Relaxed point defects in Ti3WMo2B4 (Amm2)

Each is one defect in a periodic cell, named by the atoms that it adds and removes. Nearby atoms may have rearranged, and its site needn't be the most stable one. Unless it was free, the lattice is the bulk crystal's, which may come from another functional.

One interstitial O atom (B32Mo16OTi24W8), relaxed in r2SCAN with the lattice free:
81
Lattice="-6.3449 -8.4586 0.0038 -6.3449 8.4586 -0.0038 6.3449 0.0038 -8.4811" pbc="T T T"
O 0 2.028 -7.852
Ti -1.561 -6.354 -7.833
Ti -4.778 -2.103 -7.836
Ti -1.579 -2.089 -7.837
Ti 1.579 -2.089 -7.837
Ti -4.783 2.105 -7.837
Ti -1.851 2.11 -7.842
Ti 1.852 2.11 -7.842
Ti -1.566 6.356 -7.839
W -3.15 -4.196 -7.225
W 0 -4.217 -7.224
W 0 4.211 -7.213
W -3.194 4.263 -7.229
B -4.771 -0.003 -6.625
B -1.636 -0.025 -6.61
B 1.636 -0.025 -6.61
B 4.772 -0.003 -6.625
Mo -3.149 -6.968 -5.687
B -1.575 -5.134 -5.723
B -4.763 -3.307 -5.739
B -1.576 -3.3 -5.723
B 1.577 -3.3 -5.723
Mo -6.344 -1.494 -5.706
Mo -3.183 -1.485 -5.704
Mo 0 -1.477 -5.716
Mo -6.344 1.493 -5.707
Mo -3.195 1.49 -5.69
Mo 0 1.476 -5.693
B -4.769 3.325 -5.727
B -1.615 3.331 -5.715
B 1.616 3.331 -5.715
B -1.581 5.151 -5.743
Mo -3.161 6.974 -5.708
B -7.92 -0.005 -4.77
B -4.769 -0.005 -4.77
B -1.593 0.006 -4.776
B 1.593 0.006 -4.776
Ti -3.169 -4.222 -4.243
Ti 0 -4.214 -4.237
Ti -3.175 4.237 -4.247
Ti 0 4.236 -4.248
Ti -4.771 -6.329 -3.603
Ti -7.929 -2.127 -3.593
Ti -4.76 -2.127 -3.593
Ti -1.587 -2.124 -3.597
Ti -7.911 2.141 -3.591
Ti -4.778 2.141 -3.591
Ti -1.573 2.13 -3.606
Ti -4.757 6.335 -3.601
W -9.52 0.003 -2.987
W -6.344 0 -2.97
W -3.169 0.003 -2.987
W 0 0.001 -3
B -4.767 -4.216 -2.394
B -1.586 -4.23 -2.397
B -4.758 4.228 -2.4
B -1.577 4.242 -2.398
B -4.771 -7.541 -1.494
Mo -6.344 -5.709 -1.472
Mo -3.193 -5.711 -1.489
Mo -9.515 -2.736 -1.471
Mo -6.344 -2.726 -1.471
Mo -3.174 -2.736 -1.471
B -7.935 -0.919 -1.484
B -4.754 -0.919 -1.484
B -1.578 -0.918 -1.5
B -7.976 0.9 -1.52
B -4.713 0.9 -1.52
B -1.573 0.917 -1.497
Mo -3.151 2.747 -1.492
Mo -6.344 2.768 -1.49
Mo -6.344 5.722 -1.478
B -4.766 7.541 -1.504
B -7.959 4.254 -0.561
B -4.73 4.254 -0.561
B -7.921 -4.219 -0.542
B -4.768 -4.219 -0.542
Ti -9.54 -0.027 -0.008
Ti -6.344 0.035 -0.014
Ti -3.149 -0.027 -0.008
Ti 0 -0.002 -0.006
